Relaxed structures: I-4 Zr3Te(110) on F-43m BAs(110)

2 cells of Zr3Te(110) on 6 of BAs(110), with [001] along [1-1-2]; the film is strained by +3.6% and +3.0% in the plane and −2.7% along its normal. The learned potential PET-MAD placed the film on the substrate, for up to three pairs of terminations. DFT then relaxed up to 6 Å on each side of the interface, with the rest of the substrate held and the rest of the film rigid, and the same atoms of each slab alone.

The interface (84 As, 84 B, 16 Te and 48 Zr atoms), relaxed in r2SCAN+rVV10:
232
Lattice="3.3803 4.7805 0 -13.5212 9.5609 0 0 0 51.2" pbc="T T F"
As -0.003 1.116 6.663
As -6.764 5.897 6.663
As -3.384 5.897 6.663
As -0.003 5.897 6.663
As -10.144 10.677 6.663
As -6.764 10.677 6.663
B -1.693 2.119 7.19
B -8.454 6.899 7.19
B -5.073 6.899 7.19
B -1.693 6.899 7.19
B -11.834 11.68 7.19
B -8.454 11.68 7.19
As -5.071 3.611 8.504
As -1.69 3.611 8.504
As 1.69 3.611 8.504
B -3.381 4.776 8.489
B -0.001 4.776 8.489
As -11.831 8.392 8.504
As -8.451 8.392 8.504
As -5.071 8.392 8.504
B -10.142 9.556 8.489
B -6.762 9.556 8.489
B -3.381 9.556 8.489
B -10.142 14.337 8.489
As 0.003 1.188 10.19
B -1.688 2.383 10.207
As -6.758 5.969 10.19
As -3.378 5.969 10.19
As 0.003 5.969 10.19
B -8.448 7.164 10.207
B -5.068 7.164 10.207
B -1.688 7.164 10.207
As -10.138 10.749 10.19
As -6.758 10.749 10.19
B -11.829 11.944 10.207
B -8.448 11.944 10.207
B 0 0 11.883
As -5.07 3.585 11.883
As -1.69 3.585 11.883
As 1.69 3.585 11.883
B -6.761 4.78 11.883
B -3.38 4.78 11.883
B 0 4.78 11.883
As -11.831 8.366 11.883
As -8.451 8.366 11.883
As -5.07 8.366 11.883
B -10.141 9.561 11.883
B -6.761 9.561 11.883
As 0 1.195 13.573
B -1.69 2.39 13.573
B 1.69 2.39 13.573
As -6.761 5.976 13.573
As -3.38 5.976 13.573
As 0 5.976 13.573
B -8.451 7.171 13.573
B -5.07 7.171 13.573
B -1.69 7.171 13.573
As -10.141 10.756 13.573
As -6.761 10.756 13.573
B -8.451 11.951 13.573
B 0 0 15.263
As -5.07 3.585 15.263
As -1.69 3.585 15.263
As 1.69 3.585 15.263
B -6.761 4.78 15.263
B -3.38 4.78 15.263
B 0 4.78 15.263
As -11.831 8.366 15.263
As -8.451 8.366 15.263
As -5.07 8.366 15.263
B -10.141 9.561 15.263
B -6.761 9.561 15.263
As 0 1.195 16.953
B -1.69 2.39 16.953
B 1.69 2.39 16.953
As -6.761 5.976 16.953
As -3.38 5.976 16.953
As 0 5.976 16.953
B -8.451 7.171 16.953
B -5.07 7.171 16.953
B -1.69 7.171 16.953
As -10.141 10.756 16.953
As -6.761 10.756 16.953
B -8.451 11.951 16.953
B 0 0 18.643
As -5.07 3.585 18.643
As -1.69 3.585 18.643
As 1.69 3.585 18.643
B -6.761 4.78 18.643
B -3.38 4.78 18.643
B 0 4.78 18.643
As -11.831 8.366 18.643
As -8.451 8.366 18.643
As -5.07 8.366 18.643
B -10.141 9.561 18.643
B -6.761 9.561 18.643
As 0 1.195 20.333
B -1.69 2.39 20.333
B 1.69 2.39 20.333
As -6.761 5.976 20.333
As -3.38 5.976 20.333
As 0 5.976 20.333
B -8.451 7.171 20.333
B -5.07 7.171 20.333
B -1.69 7.171 20.333
As -10.141 10.756 20.333
As -6.761 10.756 20.333
B -8.451 11.951 20.333
B 0 0 22.023
As -5.07 3.585 22.023
As -1.69 3.585 22.023
As 1.69 3.585 22.023
B -6.761 4.78 22.023
B -3.38 4.78 22.023
B 0 4.78 22.023
As -11.831 8.366 22.023
As -8.451 8.366 22.023
As -5.07 8.366 22.023
B -10.141 9.561 22.023
B -6.761 9.561 22.023
As 0 1.195 23.713
B -1.69 2.39 23.713
B 1.69 2.39 23.713
As -6.761 5.976 23.713
As -3.38 5.976 23.713
As 0 5.976 23.713
B -8.451 7.171 23.713
B -5.07 7.171 23.713
B -1.69 7.171 23.713
As -10.141 10.756 23.713
As -6.761 10.756 23.713
B -8.451 11.951 23.713
As -1.709 3.607 25.383
As 1.698 3.605 25.412
B -3.396 4.791 25.398
B -0.015 4.795 25.423
As -8.438 8.338 25.402
As -11.827 8.363 25.382
As -5.065 8.359 25.407
As -1.703 8.365 25.424
B -10.14 9.528 25.367
B -6.758 9.542 25.401
B -13.503 9.568 25.4
B -3.375 9.555 25.396
B -8.42 7.089 27.048
As -10.086 10.708 27.048
B -8.427 11.916 27.021
As -0.013 1.266 27.056
B -1.727 2.425 27.051
As -6.733 5.919 27.12
As -3.401 5.946 27.124
As -0.057 6.016 27.119
B -5.074 7.163 27.088
B -1.739 7.191 27.135
As -6.744 10.713 27.112
B -11.801 11.988 27.108
B -10.01 9.433 28.685
B -0.09 0.185 28.765
As -1.736 3.539 28.797
As 1.612 3.864 28.775
As -8.375 8.167 28.796
As -8.521 12.963 28.777
B -6.741 4.822 28.911
B -3.427 4.785 28.856
B -0.157 4.967 28.902
As -5.028 8.341 28.851
B -6.757 9.601 28.853
As -1.726 8.238 29.026
Zr -11.635 10.86 29.447
Zr -5.008 5.96 30.391
Zr -8.6 10.712 30.503
Zr -8.179 5.831 30.748
Zr 0.937 6.41 30.744
Zr -1.988 5.546 30.764
Zr -10.223 8.35 30.898
Zr 0.149 3.325 31.007
Zr -6.748 8.415 31.026
Zr -10.134 13.656 30.989
Zr -1.895 8.266 32.271
Zr -10.999 10.677 32.473
Te -2.27 3.546 32.869
Te -6.996 10.793 32.867
Te -6.443 6.204 33.14
Te 1.805 3.683 33.431
Zr -0.336 5.763 33.479
Zr -8.665 8.389 33.487
Zr -0.329 1.558 33.776
Zr -3.577 6.033 33.827
Zr -5.078 8.827 33.787
Zr -8.747 13.005 33.895
Zr -2.393 8.782 35.557
Zr -10.844 11.172 35.557
Zr -2.547 3.248 35.746
Zr -7.617 10.418 35.746
Zr 1.195 4.547 36.056
Te -1.424 6.05 36.131
Zr -7.256 6.937 36.056
Te -9.875 8.44 36.131
Te -0.08 1.887 36.675
Te -5.151 9.057 36.675
Zr -4.179 6.118 37.174
Zr -9.25 13.289 37.174
Zr -1.168 4.199 38.416
Zr -6.238 11.369 38.416
Zr -4.142 3.143 38.506
Zr -9.213 10.313 38.506
Zr -6.624 4.9 38.814
Zr -11.695 12.07 38.814
Zr 1.826 5.652 38.927
Zr -6.625 8.042 38.927
Zr -3.823 5.882 40.177
Zr -8.893 13.053 40.177
Te -0.715 5.946 40.633
Te -9.166 8.336 40.633
Te 0.277 1.31 41.206
Te -4.794 8.48 41.206
Zr -2.019 3.277 41.326
Zr -7.089 10.448 41.326
Zr 1.39 4.102 41.656
Zr -7.061 6.493 41.656
Zr -1.922 8.415 41.786
Zr -10.373 10.806 41.786
Zr -4.248 6.249 43.172
Zr -9.319 13.42 43.172
Zr -0.896 5.588 43.436
Zr -9.346 7.978 43.436
Zr -0.393 2.394 43.774
Zr -5.463 9.565 43.774
Te -3.178 3.632 44.088
Te -8.248 10.803 44.088
Te 1.632 4.522 44.64
Te -6.819 6.912 44.64

The strained slab of I-4 Zr3Te(110) alone (16 Te and 48 Zr atoms), relaxed in r2SCAN+rVV10:
64
Lattice="3.3803 4.7805 0 -13.5212 9.5609 0 0 0 28" pbc="T T F"
Zr -2.427 8.51 6.468
Zr -10.878 10.899 6.467
Zr 0.233 6.691 7.374
Zr -8.219 9.081 7.374
Zr -2.583 5.607 7.661
Zr -11.035 7.997 7.661
Zr 0.175 3.214 7.928
Zr -4.996 7.254 7.934
Zr -13.447 9.644 7.934
Zr -4.896 10.385 7.928
Zr -2.188 8.267 9.219
Zr -10.639 10.657 9.219
Te -2.48 3.53 9.683
Te -7.55 10.7 9.683
Zr -0.365 5.614 10.224
Zr -8.816 8.004 10.224
Te 1.894 3.661 10.255
Te -6.556 6.052 10.255
Zr -0.376 1.682 10.581
Zr -5.447 8.853 10.581
Zr -3.659 6.05 10.856
Zr -8.73 13.22 10.857
Zr -2.404 8.782 12.408
Zr -10.855 11.172 12.408
Zr -2.558 3.248 12.597
Zr -7.628 10.419 12.597
Zr 1.184 4.547 12.907
Zr -7.267 6.938 12.907
Te -1.435 6.05 12.982
Te -9.886 8.44 12.982
Te -0.091 1.887 13.527
Te -5.162 9.057 13.527
Zr -4.191 6.119 14.025
Zr -9.261 13.289 14.025
Zr -1.179 4.199 15.267
Zr -6.249 11.369 15.267
Zr -4.153 3.143 15.358
Zr -9.224 10.314 15.358
Zr -6.635 4.9 15.665
Zr -11.706 12.07 15.665
Zr 1.815 5.652 15.778
Zr -6.636 8.042 15.778
Zr -3.834 5.882 17.029
Zr -8.904 13.053 17.029
Te -0.727 5.946 17.485
Te -9.177 8.336 17.485
Te 0.266 1.31 18.058
Te -4.805 8.48 18.058
Zr -2.03 3.277 18.177
Zr -7.1 10.448 18.177
Zr 1.379 4.103 18.508
Zr -7.072 6.493 18.508
Zr -1.934 8.415 18.637
Zr -10.384 10.806 18.637
Zr -4.259 6.249 20.023
Zr -9.33 13.42 20.023
Zr -0.907 5.588 20.288
Zr -9.357 7.979 20.288
Zr -0.404 2.394 20.625
Zr -5.474 9.565 20.625
Te -3.189 3.633 20.939
Te -8.259 10.803 20.939
Te 1.621 4.522 21.491
Te -6.83 6.912 21.491

The interface (84 As, 84 B, 16 Te and 48 Zr atoms), relaxed in r2SCAN+rVV10:
232
Lattice="3.3803 4.7805 0 -13.5212 9.5609 0 0 0 51.2" pbc="T T F"
As -0.003 1.116 6.723
As -6.764 5.897 6.723
As -3.384 5.897 6.723
As -0.003 5.897 6.723
As -10.144 10.677 6.723
As -6.764 10.677 6.723
B -1.693 2.119 7.25
B -8.454 6.899 7.25
B -5.073 6.899 7.25
B -1.693 6.899 7.25
B -11.834 11.68 7.25
B -8.454 11.68 7.25
B -3.381 4.776 8.549
B -0.001 4.776 8.549
B -10.142 9.556 8.549
B -6.762 9.556 8.549
B -3.381 9.556 8.549
B -10.142 14.337 8.549
As -5.071 3.611 8.565
As -1.69 3.611 8.565
As 1.69 3.611 8.565
As -11.831 8.392 8.565
As -8.451 8.392 8.565
As -5.071 8.392 8.565
As 0.003 1.188 10.251
B -1.688 2.383 10.268
As -6.758 5.969 10.251
As -3.378 5.969 10.251
As 0.003 5.969 10.251
B -8.448 7.164 10.268
B -5.068 7.164 10.268
B -1.688 7.164 10.268
As -10.138 10.749 10.251
As -6.758 10.749 10.251
B -11.829 11.944 10.268
B -8.448 11.944 10.268
B 0 0 11.943
As -5.07 3.585 11.943
As -1.69 3.585 11.943
As 1.69 3.585 11.943
B -6.761 4.78 11.943
B -3.38 4.78 11.943
B 0 4.78 11.943
As -11.831 8.366 11.943
As -8.451 8.366 11.943
As -5.07 8.366 11.943
B -10.141 9.561 11.943
B -6.761 9.561 11.943
As 0 1.195 13.633
B -1.69 2.39 13.633
B 1.69 2.39 13.633
As -6.761 5.976 13.633
As -3.38 5.976 13.633
As 0 5.976 13.633
B -8.451 7.171 13.633
B -5.07 7.171 13.633
B -1.69 7.171 13.633
As -10.141 10.756 13.633
As -6.761 10.756 13.633
B -8.451 11.951 13.633
B 0 0 15.323
As -5.07 3.585 15.323
As -1.69 3.585 15.323
As 1.69 3.585 15.323
B -6.761 4.78 15.323
B -3.38 4.78 15.323
B 0 4.78 15.323
As -11.831 8.366 15.323
As -8.451 8.366 15.323
As -5.07 8.366 15.323
B -10.141 9.561 15.323
B -6.761 9.561 15.323
As 0 1.195 17.014
B -1.69 2.39 17.014
B 1.69 2.39 17.014
As -6.761 5.976 17.014
As -3.38 5.976 17.014
As 0 5.976 17.014
B -8.451 7.171 17.014
B -5.07 7.171 17.014
B -1.69 7.171 17.014
As -10.141 10.756 17.014
As -6.761 10.756 17.014
B -8.451 11.951 17.014
B 0 0 18.704
As -5.07 3.585 18.704
As -1.69 3.585 18.704
As 1.69 3.585 18.704
B -6.761 4.78 18.704
B -3.38 4.78 18.704
B 0 4.78 18.704
As -11.831 8.366 18.704
As -8.451 8.366 18.704
As -5.07 8.366 18.704
B -10.141 9.561 18.704
B -6.761 9.561 18.704
As 0 1.195 20.394
B -1.69 2.39 20.394
B 1.69 2.39 20.394
As -6.761 5.976 20.394
As -3.38 5.976 20.394
As 0 5.976 20.394
B -8.451 7.171 20.394
B -5.07 7.171 20.394
B -1.69 7.171 20.394
As -10.141 10.756 20.394
As -6.761 10.756 20.394
B -8.451 11.951 20.394
B 0 0 22.084
As -5.07 3.585 22.084
As -1.69 3.585 22.084
As 1.69 3.585 22.084
B -6.761 4.78 22.084
B -3.38 4.78 22.084
B 0 4.78 22.084
As -11.831 8.366 22.084
As -8.451 8.366 22.084
As -5.07 8.366 22.084
B -10.141 9.561 22.084
B -6.761 9.561 22.084
As 0 1.195 23.774
B -1.69 2.39 23.774
B 1.69 2.39 23.774
As -6.761 5.976 23.774
As -3.38 5.976 23.774
As 0 5.976 23.774
B -8.451 7.171 23.774
B -5.07 7.171 23.774
B -1.69 7.171 23.774
As -10.141 10.756 23.774
As -6.761 10.756 23.774
B -8.451 11.951 23.774
B -0.001 0.004 25.448
As -1.694 3.591 25.449
As 1.692 3.591 25.446
As -8.466 13.15 25.449
B -6.752 4.781 25.483
B -3.391 4.777 25.474
B 0.005 4.768 25.451
As -1.689 8.35 25.46
As -8.437 8.374 25.464
As -5.066 8.367 25.483
B -10.146 9.548 25.464
B -6.755 9.58 25.481
As 0.001 1.189 27.15
B -1.692 2.364 27.085
B 1.685 2.405 27.11
B -1.674 7.11 27.106
B -8.502 11.944 27.109
As -3.371 5.941 27.213
As 0.015 5.924 27.166
As -6.745 5.975 27.218
B -8.427 7.195 27.158
B -5.059 7.163 27.173
As -10.179 10.75 27.167
As -6.765 10.826 27.173
As -1.64 8.259 28.791
As -5.107 8.433 28.839
As -8.447 8.451 28.808
B -10.249 9.526 28.827
B -3.292 9.493 28.821
B -0.045 0.093 28.928
As -1.607 3.417 28.863
As 1.738 3.506 28.915
B -3.355 4.738 28.929
B 0.042 4.779 28.917
B -6.771 9.76 28.888
As -8.541 13.082 28.857
Zr -11.897 10.583 30.523
Zr -1.627 1.171 30.663
Zr -1.707 5.385 30.699
Zr -10.137 7.722 30.783
Zr -3.426 8.191 30.902
Zr -6.739 8.742 31.044
Te -9.062 10.489 31.561
Te -3.788 3.014 31.727
Te -7.983 5.954 31.776
Te 0.314 3.487 31.869
Zr -4.865 5.847 32.279
Zr -10.031 13.165 32.3
Zr -7.134 10.974 33.635
Zr -2.051 3.867 33.727
Zr -10.688 9.32 33.672
Zr -2.289 6.909 33.764
Zr 0.433 1.518 33.951
Zr 0.876 5.388 34.021
Zr -4.682 8.705 33.964
Zr -7.612 7.684 34.08
Zr -4.696 5.753 35.33
Zr -9.761 12.948 35.314
Te -3.713 2.867 35.828
Te -8.783 10.038 35.828
Te 1.027 3.468 36.35
Te -7.424 5.859 36.35
Zr -1.59 4.948 36.44
Zr -10.04 7.338 36.44
Zr -1.245 1.511 36.752
Zr -6.315 8.681 36.752
Zr -3.096 7.917 36.932
Zr -11.547 10.307 36.932
Zr -5.245 5.901 38.537
Zr -10.315 13.072 38.537
Zr -3.459 3.11 38.726
Zr -8.53 10.281 38.726
Zr -0.057 3.93 39.036
Zr -8.507 6.32 39.036
Te -2.346 5.898 39.111
Te -10.797 8.288 39.111
Te -1.353 1.239 39.655
Te -6.424 8.41 39.655
Zr -3.329 8.473 40.154
Zr -11.78 10.864 40.154
Zr -0.528 6.269 41.381
Zr -8.979 8.659 41.381
Zr -3.846 4.67 41.509
Zr -8.917 11.841 41.509
Zr -0.866 2.942 41.921
Zr 2.112 4.065 41.862
Zr -6.338 6.455 41.862
Zr -5.937 10.113 41.921
Zr -3.027 8.275 43.088
Zr -11.477 10.666 43.088
Te -1.941 5.362 43.792
Te -10.392 7.752 43.792
Zr -3.23 2.678 43.998
Zr -8.301 9.848 43.998
Zr 0.469 3.817 44.425
Zr -7.982 6.207 44.425
Te -0.723 1.106 44.504
Zr -4.816 5.467 44.497
Te -5.793 8.277 44.504
Zr -9.887 12.638 44.497

The strained slab of I-4 Zr3Te(110) alone (16 Te and 48 Zr atoms), relaxed in r2SCAN+rVV10:
64
Lattice="3.3803 4.7805 0 -13.5212 9.5609 0 0 0 26.88" pbc="T T F"
Te -3.955 3.421 6.703
Te -9.025 10.592 6.703
Zr -1.922 5.524 6.816
Zr -10.372 7.914 6.816
Zr -3.539 8.214 6.767
Zr -11.99 10.603 6.768
Zr -1.602 1.589 7.155
Zr -6.673 8.76 7.155
Te 0.467 3.745 7.305
Te -7.983 6.135 7.305
Zr -4.929 6.02 8.056
Zr -9.999 13.191 8.056
Zr -2.179 3.906 9.271
Zr -7.249 11.076 9.271
Zr -2.218 7.076 9.384
Zr -10.669 9.466 9.384
Zr 0.387 1.708 9.643
Zr -4.684 8.878 9.643
Zr 0.782 5.357 9.782
Zr -7.669 7.747 9.782
Zr -4.655 5.806 11.076
Zr -9.725 12.977 11.076
Te -3.694 2.918 11.532
Te -8.764 10.088 11.532
Te 1.046 3.519 12.053
Zr -1.571 4.998 12.144
Te -7.405 5.909 12.053
Zr -10.021 7.388 12.144
Zr -1.225 1.561 12.456
Zr -6.296 8.732 12.456
Zr -3.077 7.968 12.636
Zr -11.528 10.358 12.636
Zr -5.226 5.952 14.241
Zr -10.296 13.123 14.241
Zr -3.44 3.161 14.429
Zr -8.51 10.332 14.429
Zr -0.037 3.981 14.74
Zr -8.488 6.371 14.74
Te -2.327 5.949 14.815
Te -10.778 8.339 14.815
Te -1.334 1.29 15.359
Te -6.405 8.46 15.359
Zr -3.31 8.524 15.857
Zr -11.761 10.914 15.857
Zr -0.509 6.319 17.084
Zr -8.959 8.71 17.084
Zr -3.827 4.721 17.213
Zr -8.897 11.892 17.213
Zr -0.847 2.993 17.624
Zr 2.131 4.115 17.566
Zr -6.319 6.505 17.566
Zr -5.918 10.164 17.624
Zr -3.007 8.326 18.792
Zr -11.458 10.716 18.792
Te -1.922 5.413 19.495
Te -10.373 7.803 19.495
Zr -3.211 2.728 19.702
Zr -8.282 9.899 19.702
Zr 0.488 3.868 20.128
Zr -7.963 6.258 20.128
Te -0.704 1.157 20.208
Zr -4.797 5.518 20.201
Te -5.774 8.328 20.208
Zr -9.867 12.689 20.201
